Relaxed surfaces of Sr5Sb2O2 (Ima2)

Miller indices refer to the conventional cell with roughly a = 21.3 Å, b = 7.2 Å, c = 7.1 Å. A slab's termination, or an adsorbate's site, needn't be the most stable one. Unless it was free, the lattice is the bulk crystal's, which may come from another functional.

A (100) slab (4 O, 4 Sb and 10 Sr atoms), relaxed in r2SCAN+rVV10 with the first 10 atoms held:
18
Lattice="7.0264 0 0 0 7.1084 0 0 0 23.6611" pbc="T T F"
Sr 6.232 3.728 9.975
Sr 2.718 6.934 9.975
Sb 2.618 3.584 10.629
Sb 6.132 7.079 10.629
Sr 0.888 1.769 12.902
Sr 4.402 1.785 12.902
O 2.65 0 12.968
O 6.164 3.554 12.968
Sr 0.888 5.339 13.034
Sr 4.402 5.323 13.034
Sr 6.999 0.853 7.674
Sr 3.486 2.701 7.674
O 2.272 0.764 7.868
O 5.785 2.79 7.868
Sb 6.159 0.015 15.346
Sb 2.646 3.539 15.346
Sr 2.652 0.056 15.697
Sr 6.165 3.498 15.697

A (010) slab (12 O, 12 Sb and 30 Sr atoms), relaxed in r2SCAN+rVV10:
54
Lattice="7.0264 0 0 0 21.0719 0 0 0 26.0788" pbc="T T F"
Sr 0.999 10.569 7.981
Sr 0.999 21.039 7.981
Sr 3.353 5.268 8.495
O 5.517 5.268 9.133
Sb 2.511 2.388 9.499
Sb 2.511 8.147 9.499
O 6.397 10.874 9.546
Sb 2.584 12.907 9.452
Sb 2.584 18.701 9.452
O 6.397 20.734 9.546
Sr 6.178 13.439 9.59
Sr 6.178 18.169 9.59
Sr 6.191 3.194 9.812
Sr 6.191 7.342 9.812
O 5.867 15.804 10.134
Sr 3.474 15.804 10.363
Sr 4.42 10.579 11.052
Sr 4.42 21.029 11.052
Sr 0.95 10.621 11.373
Sr 0.95 20.987 11.373
Sr 0.044 15.804 12.178
O 2.425 15.804 12.516
Sr 2.77 2.988 12.893
Sr 2.77 7.548 12.893
O 2.764 0 13.039
Sb 6.122 2.32 12.991
Sb 6.122 8.216 12.991
O 2.764 10.536 13.039
Sb 6.122 12.856 13.088
Sb 6.122 18.752 13.088
Sr 2.77 13.524 13.186
Sr 2.77 18.084 13.186
O 2.425 5.268 13.563
Sr 0.044 5.268 13.901
Sr 0.95 0.085 14.705
Sr 0.95 10.451 14.705
Sr 4.42 0.043 15.027
Sr 4.42 10.493 15.027
Sr 3.474 5.268 15.716
O 5.867 5.268 15.945
Sr 6.191 13.73 16.266
Sr 6.191 17.878 16.266
O 6.397 0.338 16.533
Sr 6.178 2.903 16.489
Sr 6.178 7.633 16.489
O 6.397 10.198 16.533
Sb 2.584 2.371 16.627
Sb 2.584 8.165 16.627
Sb 2.511 12.924 16.579
Sb 2.511 18.683 16.579
O 5.517 15.804 16.946
Sr 3.353 15.804 17.584
Sr 0.999 0.033 18.097
Sr 0.999 10.503 18.097

A (110) slab (16 O, 16 Sb and 40 Sr atoms), relaxed in r2SCAN+rVV10 with the first 26 atoms held:
72
Lattice="11.6611 0 0 -4.2338 13.4 0 0 0 28.871" pbc="T T F"
O 5.341 2.862 12.239
Sr 7.712 3.27 12.189
O 3.224 9.562 12.239
Sr 5.595 9.97 12.189
Sr -0.187 2.694 12.738
Sr -1.251 6.042 12.723
Sr -2.304 9.394 12.738
Sr -3.368 12.742 12.723
Sr 3.601 1.971 13.644
Sr 1.484 8.671 13.644
Sb 1.878 5.216 13.716
Sb -0.239 11.916 13.716
O 0.823 1.165 14.435
O -1.294 7.865 14.435
Sr 9.748 0.229 15.227
Sb 9.294 3.875 15.155
Sr 7.631 6.929 15.227
Sb 7.177 10.575 15.155
Sr 0.772 2.997 16.133
Sr -0.281 6.348 16.148
Sr -1.345 9.697 16.133
Sr -2.398 13.048 16.148
O 5.695 6.658 16.632
O 3.578 13.358 16.632
Sr 3.52 5.63 16.682
Sr 1.403 12.33 16.682
O 9.741 0.279 8.236
Sr 3.462 12.773 8.416
Sr 5.237 6.249 8.513
Sb 5.209 9.72 8.51
Sb 7.118 3.536 8.579
Sr 10.097 2.237 9.226
Sr 7.045 12.413 9.247
Sr 9.271 5.65 9.526
Sr 8.168 9.1 9.505
O 3.452 6.016 9.974
O 1.444 12.689 9.972
Sr 5.094 1.638 10.165
Sb -0.352 8.212 10.176
Sr 2.864 8.368 10.213
Sb 1.83 1.512 10.262
Sr 1.351 4.907 10.256
Sr -0.719 11.726 10.26
O -1.099 4.294 10.938
O -3.194 10.918 10.944
Sb 7.232 6.924 11.843
Sb 9.349 0.217 11.922
Sr 4.577 5.101 11.886
Sr 2.472 11.862 11.945
Sb 1.826 8.887 16.941
Sr 4.995 8.974 16.926
Sb 3.92 2.195 17.038
Sr 7.142 2.229 16.982
O 0.62 4.752 17.931
O -1.52 11.528 17.93
Sr 9.852 4.032 18.594
Sb -2.262 7.598 18.627
Sr 7.725 10.595 18.628
Sb -0.198 0.886 18.68
Sr 6.658 5.916 18.675
Sr 4.496 12.475 18.695
O 7.52 3.645 18.884
O 5.374 10.223 18.908
Sr -1.264 13.366 19.347
Sr 1.903 3.422 19.373
Sr 0.95 6.805 19.629
Sr 0.058 10.12 19.635
Sr 5.932 2.794 20.342
Sb 1.74 12.899 20.268
Sb 3.964 5.633 20.376
Sr 3.673 9.143 20.471
O 1.477 8.726 20.636

A (310) slab (12 O, 12 Sb and 30 Sr atoms), relaxed in r2SCAN+rVV10 with the first 25 atoms held:
54
Lattice="7.0264 0 0 3.5132 14.9899 0 0 0 30.4002" pbc="T T F"
Sr 6.232 9.812 11.991
Sb 2.618 9.25 12.355
Sr 4.402 6.372 12.708
Sr 7.915 6.361 12.696
O 9.42 14.2 13.129
Sb 6.132 3.433 13.184
Sr 7.039 14.465 13.39
Sr 2.718 3.076 13.751
O 6.164 7.585 13.998
Sr 9.745 12.093 14.245
Sr 7.039 0.704 14.605
Sb 6.132 11.736 14.811
O 2.393 0.969 14.867
Sr 4.402 8.797 15.288
Sr 7.915 8.808 15.299
Sb 2.618 5.919 15.641
Sr 6.232 5.357 16.005
O 2.65 10.113 16.496
Sr 6.232 14.868 16.987
Sb 9.645 14.306 17.351
Sr 4.402 11.429 17.704
Sr 7.915 11.417 17.693
O 5.906 4.266 18.125
Sb 6.132 8.489 18.181
Sr 3.526 4.531 18.387
Sr 0.308 1.192 7.814
Sr 7.117 9.401 8.238
Sb 9.608 13.342 8.152
O 2.267 8.984 8.483
Sr 6.382 13.066 9.111
O 6.281 2.318 9.411
Sr 3.515 10.626 9.488
Sr 2.706 7.071 9.574
Sb 6.155 6.639 9.755
O 5.977 10.849 9.79
Sr 4.478 3.617 10.208
Sr 7.862 3.742 10.45
Sb 2.554 0.96 10.634
Sr 6.164 0.293 10.969
O 2.68 5.097 11.39
Sr 2.725 8.154 18.83
Sr 6.151 2.167 19.343
O 6.192 12.443 19.262
Sr 7.047 5.726 19.633
O 2.436 6.009 19.872
Sb 2.579 1.755 19.992
Sr 4.348 13.869 20.18
Sr 7.987 13.985 20.448
Sr 6.189 10.493 20.747
Sb 2.654 10.986 20.699
O 6.269 0.332 21.117
Sr 2.842 4.862 21.885
Sb 6.172 4.48 22.401
Sr 7.298 1.599 22.655

A (100) slab (8 O, 8 Sb and 20 Sr atoms), relaxed in r2SCAN+rVV10 with the first 18 atoms held:
36
Lattice="7.0264 0 0 0 7.1084 0 0 0 34.197" pbc="T T F"
Sr 0.888 1.769 12.902
Sr 4.402 1.785 12.902
O 2.65 0 12.968
O 6.164 3.554 12.968
Sr 0.888 5.339 13.034
Sr 4.402 5.323 13.034
Sb 6.132 0.029 15.307
Sb 2.618 3.525 15.307
Sr 2.718 0.174 15.961
Sr 6.232 3.38 15.961
O 5.906 4.095 18.236
Sr 3.526 4.467 18.236
Sr 0.013 6.196 18.236
O 2.393 6.568 18.236
Sr 2.718 0.174 20.511
Sr 6.232 3.38 20.511
Sb 6.132 0.029 21.165
Sb 2.618 3.525 21.165
Sr 6.945 0.814 7.65
Sr 3.432 2.74 7.65
O 2.216 0.811 7.867
O 5.729 2.743 7.867
Sr 6.188 3.607 10.015
Sr 2.675 7.055 10.015
Sb 2.631 3.619 10.631
Sb 6.144 7.043 10.631
Sr 0.89 1.775 23.628
Sr 4.404 1.779 23.628
Sr 0.888 5.336 23.554
Sr 4.402 5.327 23.554
O 6.161 3.555 23.767
O 2.648 7.107 23.767
Sb 2.646 3.564 25.937
Sb 6.159 7.099 25.937
Sr 6.162 3.586 26.316
Sr 2.649 7.077 26.316

A (010) slab (20 O, 20 Sb and 50 Sr atoms), relaxed in r2SCAN+rVV10 with the first 30 atoms held:
90
Lattice="7.0264 0 0 0 21.0719 0 0 0 33.1872" pbc="T T F"
Sr 2.718 13.529 13.213
Sr 2.718 18.079 13.213
O 2.393 5.268 13.58
Sr 0.013 5.268 13.952
Sr 0.888 0.066 14.808
Sr 4.402 0.066 14.825
Sr 0.888 10.47 14.808
Sr 4.402 10.47 14.825
Sr 3.526 5.268 15.681
O 5.906 5.268 16.053
Sr 6.232 13.529 16.42
Sr 6.232 18.079 16.42
O 6.164 0 16.594
Sb 2.618 2.339 16.623
Sb 2.618 8.197 16.623
O 6.164 10.536 16.594
Sb 2.618 12.875 16.564
Sb 2.618 18.733 16.564
Sr 6.232 2.993 16.768
Sr 6.232 7.543 16.768
O 5.906 15.804 17.134
Sr 3.526 15.804 17.506
Sr 0.888 10.602 18.379
Sr 4.402 10.602 18.363
Sr 0.888 21.006 18.379
Sr 4.402 21.006 18.363
Sr 0.013 15.804 19.235
O 2.393 15.804 19.607
Sr 2.718 2.993 19.974
Sr 2.718 7.543 19.974
Sr 0.949 10.576 7.991
Sr 0.949 21.032 7.991
Sr 3.322 5.268 8.468
O 5.479 5.268 9.125
Sb 2.465 2.397 9.485
Sb 2.465 8.139 9.485
O 6.343 10.865 9.548
Sb 2.537 12.908 9.474
Sb 2.537 18.7 9.474
O 6.343 20.743 9.548
Sr 6.147 13.45 9.632
Sr 6.147 18.158 9.632
Sr 6.159 3.206 9.824
Sr 6.159 7.33 9.824
O 5.819 15.804 10.187
Sr 3.422 15.804 10.397
Sr 4.361 10.565 10.993
Sr 4.361 21.043 10.993
Sr 0.881 10.602 11.4
Sr 0.881 21.006 11.4
Sr 7.003 15.804 12.249
O 2.37 15.804 12.556
Sr 2.711 2.969 12.881
Sr 2.711 7.567 12.881
O 2.674 0.093 13.04
Sb 6.097 2.346 13.016
Sb 6.097 8.19 13.016
O 2.674 10.443 13.04
Sb 6.092 12.846 13.099
Sb 6.092 18.762 13.099
Sb 6.092 2.31 20.088
Sb 6.092 8.226 20.088
O 2.674 10.629 20.147
O 2.674 20.979 20.147
Sb 6.097 12.882 20.171
Sb 6.097 18.726 20.171
Sr 2.711 13.505 20.307
Sr 2.711 18.102 20.307
O 2.37 5.268 20.632
Sr 7.003 5.268 20.938
Sr 0.881 0.066 21.787
Sr 0.881 10.47 21.787
Sr 4.361 0.029 22.194
Sr 4.361 10.507 22.194
Sr 3.422 5.268 22.79
O 5.819 5.268 23
Sr 6.159 13.742 23.363
Sr 6.159 17.866 23.363
O 6.343 0.329 23.639
Sr 6.147 2.914 23.556
Sr 6.147 7.622 23.556
O 6.343 10.207 23.639
Sb 2.537 2.372 23.713
Sb 2.537 8.164 23.713
Sb 2.465 12.933 23.702
Sb 2.465 18.675 23.702
O 5.479 15.804 24.062
Sr 3.322 15.804 24.719
Sr 0.949 0.04 25.196
Sr 0.949 10.496 25.196

A (110) slab (24 O, 24 Sb and 60 Sr atoms), relaxed in r2SCAN+rVV10 with the first 46 atoms held:
108
Lattice="11.6611 0 0 -4.2338 13.4 0 0 0 35.6064" pbc="T T F"
Sr 3.601 1.971 13.644
Sr 1.484 8.671 13.644
Sb 1.878 5.216 13.716
Sb -0.239 11.916 13.716
O 0.823 1.165 14.435
O -1.294 7.865 14.435
Sr 9.748 0.229 15.227
Sb 9.294 3.875 15.155
Sr 7.631 6.929 15.227
Sb 7.177 10.575 15.155
Sr 0.772 2.997 16.133
Sr -0.281 6.348 16.148
Sr -1.345 9.697 16.133
Sr -2.398 13.048 16.148
O 5.695 6.658 16.632
O 3.578 13.358 16.632
Sr 3.52 5.63 16.682
Sr 1.403 12.33 16.682
Sb 4.002 2.203 17.028
Sr 7.208 2.264 16.984
Sb 1.885 8.903 17.028
Sr 5.091 8.964 16.984
O 0.848 4.857 17.803
O -1.269 11.557 17.803
Sb -0.208 0.873 18.579
Sr 6.677 5.781 18.622
Sb -2.324 7.573 18.579
Sr 4.56 12.481 18.622
Sr 9.878 3.955 18.925
Sr 7.762 10.655 18.925
O 7.507 3.547 18.975
O 5.39 10.247 18.975
Sr 3.033 0.027 19.458
Sr 1.979 3.378 19.474
Sr 0.916 6.727 19.458
Sr -0.138 10.078 19.474
Sr 5.768 2.656 20.379
Sr 3.651 9.356 20.379
Sb 4.044 5.901 20.451
Sb 1.927 12.601 20.451
O 2.99 1.85 21.171
O 0.873 8.549 21.171
Sb -0.201 4.559 21.891
Sb -2.318 11.259 21.891
Sr 0.253 0.914 21.963
Sr -1.864 7.614 21.963
O 9.699 0.282 8.231
Sr 3.419 12.771 8.392
Sr 5.191 6.266 8.481
Sb 5.168 9.723 8.524
Sb 7.062 3.549 8.614
Sr 10.05 2.242 9.217
Sr 7.005 12.407 9.228
Sr 8.126 9.093 9.548
Sr 9.219 5.643 9.594
O 1.4 12.698 9.929
O 3.418 6.031 9.952
Sr 5.023 1.626 10.126
Sb 1.782 1.515 10.211
Sb -0.395 8.201 10.181
Sr 2.802 8.37 10.19
Sr -0.765 11.702 10.234
Sr 1.307 4.916 10.25
O -1.089 4.295 10.943
O -3.165 10.941 10.922
Sr 4.561 5.078 11.836
Sb 9.321 0.192 11.919
Sb 7.196 6.933 11.887
Sr 2.416 11.892 11.908
O 5.295 2.815 12.24
Sr 7.616 3.162 12.23
O 3.132 9.596 12.225
Sr 5.467 9.935 12.204
Sr -0.203 2.651 12.691
Sr -3.397 12.764 12.675
Sr -1.246 6.053 12.773
Sr -2.288 9.402 12.777
Sr 3.975 0.33 22.842
Sr 2.926 3.672 22.824
Sr 1.916 7.081 22.918
Sr 0.856 10.367 22.923
O 10.061 0.628 23.374
Sr 5.806 6.351 23.409
O 7.904 7.426 23.379
Sr 3.718 12.993 23.369
Sb 6.114 2.896 23.723
Sb 4.028 9.585 23.68
Sr 7.187 9.715 23.69
Sr 9.343 2.903 23.79
O 2.779 5.449 24.671
O 0.618 12.203 24.677
Sr 0.398 4.739 25.338
Sb 2.003 1.597 25.41
Sr 8.877 6.645 25.429
Sb -0.046 8.302 25.417
Sr -1.718 11.296 25.39
Sr 6.732 13.181 25.476
O 9.712 4.369 25.65
O 7.577 10.93 25.688
Sr 5.178 0.679 26.019
Sr 4.111 4.128 26.059
Sr 3.162 7.511 26.376
Sr 2.278 10.842 26.385
Sb 8.18 0.242 26.959
Sr 8.138 3.532 27.126
Sb 6.169 6.34 27.101
Sr 5.896 9.834 27.235
O 3.693 9.439 27.375

A (100) slab (4 O, 4 Sb and 10 Sr atoms), relaxed in r2SCAN+rVV10 with the first 10 atoms held:
18
Lattice="7.0314 0 0 0 7.1133 0 0 0 23.6334" pbc="T T F"
Sr 6.236 3.743 9.97
Sr 2.721 6.927 9.97
Sb 2.613 3.585 10.616
Sb 6.129 7.085 10.616
Sr 0.885 1.769 12.881
Sr 4.401 1.787 12.881
O 2.649 0 12.952
O 6.164 3.557 12.952
Sr 0.885 5.344 13.022
Sr 4.401 5.326 13.022
Sr 7.011 0.862 7.67
Sr 3.496 2.695 7.67
O 2.279 0.759 7.865
O 5.794 2.797 7.865
Sb 6.16 0.016 15.329
Sb 2.644 3.541 15.329
Sr 2.65 0.06 15.678
Sr 6.166 3.496 15.678

A (010) slab (12 O, 12 Sb and 30 Sr atoms), relaxed in r2SCAN+rVV10:
54
Lattice="7.0314 0 0 0 21.006 0 0 0 26.0878" pbc="T T F"
Sr 4.267 10.556 8.044
Sr 1.01 21.001 7.989
Sr 3.452 5.233 8.435
O 5.613 5.218 9.083
Sb 2.581 18.63 9.374
Sb 2.537 2.399 9.509
Sb 2.713 8.114 9.476
Sb 2.648 12.878 9.515
Sr 6.231 18.107 9.549
O 6.393 20.694 9.532
O 5.943 10.859 9.558
Sr 6.253 13.403 9.596
Sr 6.237 3.143 9.798
Sr 6.274 7.274 9.805
O 5.919 15.765 10.111
Sr 3.532 15.788 10.386
Sr 4.386 20.932 10.908
Sr 0.904 10.512 10.956
Sr 4.416 10.592 11.471
Sr 0.9 20.926 11.454
Sr 0.067 15.781 12.165
O 2.433 15.795 12.512
Sr 2.767 3.072 12.867
Sr 2.758 7.613 12.902
Sb 6.173 2.341 12.982
Sb 6.151 8.174 12.997
O 2.68 20.79 13.019
O 2.68 10.287 13.069
Sb 6.173 12.844 13.106
Sb 6.151 18.677 13.091
Sr 2.767 13.575 13.221
Sr 2.758 18.116 13.186
O 2.433 5.292 13.575
Sr 0.067 5.278 13.923
Sr 4.416 0.089 14.617
Sr 0.9 10.423 14.634
Sr 0.904 0.009 15.131
Sr 4.386 10.429 15.18
Sr 3.532 5.285 15.702
O 5.919 5.262 15.977
Sr 6.237 13.646 16.29
Sr 6.274 17.777 16.283
O 5.943 0.356 16.53
Sr 6.253 2.9 16.492
Sr 6.231 7.604 16.539
Sb 2.648 2.375 16.573
O 6.393 10.191 16.556
Sb 2.537 12.902 16.578
Sb 2.713 18.617 16.611
Sb 2.581 8.127 16.714
O 5.613 15.722 17.005
Sr 3.452 15.736 17.653
Sr 4.267 0.053 18.044
Sr 1.01 10.498 18.099

A (110) slab (16 O, 16 Sb and 40 Sr atoms), relaxed in r2SCAN+rVV10 with the first 26 atoms held:
72
Lattice="11.6328 0 0 -4.2501 13.4052 0 0 0 28.875" pbc="T T F"
Sr 7.695 3.274 12.202
Sr 5.57 9.976 12.202
O 5.33 2.859 12.25
O 3.205 9.561 12.25
Sr -0.185 2.701 12.739
Sr -1.253 6.051 12.722
Sr -2.31 9.404 12.739
Sr -3.378 12.753 12.722
Sr 3.596 1.974 13.657
Sb 1.869 5.227 13.715
Sr 1.471 8.677 13.657
Sb -0.256 11.93 13.715
O 0.825 1.171 14.437
O -1.3 7.874 14.437
Sr 9.731 0.231 15.217
Sb 9.268 3.885 15.16
Sr 7.606 6.934 15.217
Sb 7.143 10.588 15.16
Sr 0.77 3.004 16.136
Sr -1.355 9.706 16.136
Sr -0.287 6.357 16.153
Sr -2.412 13.059 16.153
O 5.679 6.658 16.625
O 3.554 13.36 16.625
Sr 3.507 5.634 16.673
Sr 1.382 12.337 16.673
O 9.703 0.277 8.233
Sr 3.414 12.76 8.391
Sr 5.193 6.25 8.481
Sb 5.168 9.724 8.502
Sb 7.078 3.547 8.578
Sr 10.051 2.235 9.226
Sr 6.992 12.421 9.251
Sr 9.228 5.656 9.53
Sr 8.12 9.104 9.507
O 3.426 6.013 9.959
O 1.417 12.686 9.961
Sr 5.088 1.628 10.178
Sr 1.33 4.906 10.246
Sb -0.369 8.221 10.172
Sr 2.847 8.361 10.227
Sb 1.824 1.517 10.258
Sr -0.745 11.729 10.252
O -1.114 4.296 10.943
O -3.216 10.923 10.948
Sb 7.198 6.932 11.847
Sb 9.326 0.222 11.922
Sr 4.559 5.089 11.863
Sr 2.447 11.856 11.933
Sb 1.816 8.9 16.944
Sr 4.983 8.971 16.941
Sb 3.92 2.206 17.038
Sr 7.139 2.221 17.01
O 0.632 4.765 17.931
O -1.52 11.542 17.93
Sr 9.841 4.043 18.607
Sb -2.257 7.61 18.637
Sr 7.707 10.603 18.641
Sb -0.189 0.895 18.687
Sr 6.645 5.913 18.666
Sr 4.474 12.469 18.686
O 7.516 3.651 18.904
O 5.361 10.222 18.924
Sr -1.269 13.383 19.347
Sr 1.914 3.433 19.374
Sr 0.958 6.821 19.629
Sr 0.069 10.137 19.64
Sb 1.732 12.927 20.27
Sr 5.944 2.811 20.379
Sb 3.965 5.645 20.39
Sr 3.685 9.144 20.5
O 1.486 8.741 20.642

A (310) slab (12 O, 12 Sb and 30 Sr atoms), relaxed in r2SCAN+rVV10 with the first 25 atoms held:
54
Lattice="7.0314 0 0 3.5157 14.972 0 0 0 30.3826" pbc="T T F"
Sr 6.236 9.829 12
Sb 2.613 9.262 12.349
Sr 4.401 6.392 12.703
Sr 7.917 6.38 12.69
O 9.433 14.201 13.119
Sb 6.129 3.451 13.183
Sr 7.062 14.488 13.401
Sr 2.721 3.11 13.755
O 6.164 7.604 13.994
Sr 9.752 12.098 14.233
Sr 7.062 0.72 14.587
Sb 6.129 11.757 14.805
O 2.401 1.007 14.869
Sr 4.401 8.816 15.285
Sr 7.917 8.828 15.298
Sb 2.613 5.946 15.639
Sr 6.236 5.379 15.988
O 2.649 10.139 16.489
Sr 6.236 14.898 16.99
Sb 9.645 14.332 17.339
Sr 7.917 11.449 17.68
Sr 4.401 11.462 17.693
O 5.917 4.298 18.109
Sb 6.129 8.52 18.173
Sr 3.546 4.585 18.391
Sr 0.306 1.211 7.814
Sr 7.126 9.41 8.243
Sb 9.613 13.343 8.152
O 2.273 8.987 8.48
Sr 6.387 13.07 9.118
O 6.282 2.335 9.412
Sr 3.522 10.627 9.485
Sr 2.708 7.075 9.568
Sb 6.155 6.65 9.752
O 5.982 10.854 9.795
Sr 4.478 3.631 10.209
Sr 7.864 3.757 10.452
Sb 2.551 0.978 10.639
Sr 6.167 0.309 10.962
O 2.678 5.111 11.395
Sr 2.724 8.197 18.824
O 6.193 12.477 19.248
Sr 6.155 2.204 19.325
Sr 7.063 5.758 19.614
O 2.441 6.057 19.87
Sb 2.576 1.805 19.984
Sr 4.347 13.899 20.171
Sr 7.989 14.017 20.439
Sr 6.19 10.526 20.734
Sb 2.651 11.022 20.689
O 6.27 0.378 21.104
Sr 2.842 4.914 21.882
Sb 6.171 4.531 22.384
Sr 7.296 1.65 22.639

A (100) slab (8 O, 8 Sb and 20 Sr atoms), relaxed in r2SCAN+rVV10:
36
Lattice="7.0314 0 0 0 14.2266 0 0 0 25.903" pbc="T T F"
Sr 6.966 0.702 7.595
Sr 3.447 2.656 7.563
O 5.751 2.637 7.758
O 2.214 0.765 7.862
Sr 6.259 3.689 9.749
Sr 2.709 14.046 9.948
Sr 2.697 7.219 10.261
Sr 6.206 10.63 10.29
Sb 2.688 3.688 10.528
Sb 6.211 7.14 10.539
Sb 2.69 10.629 10.618
Sb 6.189 14.129 10.614
O 6.209 10.672 12.761
Sr 0.949 1.776 12.873
Sr 4.428 1.781 12.869
Sr 0.911 5.327 12.903
Sr 4.482 5.328 12.897
O 2.688 0 12.952
O 2.696 7.113 12.952
Sr 0.911 8.9 13
Sr 4.482 8.898 13.006
Sr 4.428 12.445 13.034
Sr 0.949 12.451 13.03
O 6.209 3.555 13.142
Sb 6.189 0.097 15.289
Sb 2.69 3.597 15.285
Sb 6.211 7.086 15.364
Sb 2.688 10.539 15.375
Sr 6.206 3.596 15.613
Sr 2.697 7.007 15.642
Sr 2.709 0.181 15.955
Sr 6.259 10.537 16.154
O 2.214 13.461 18.041
O 5.751 11.59 18.145
Sr 3.447 11.571 18.34
Sr 6.966 13.525 18.308
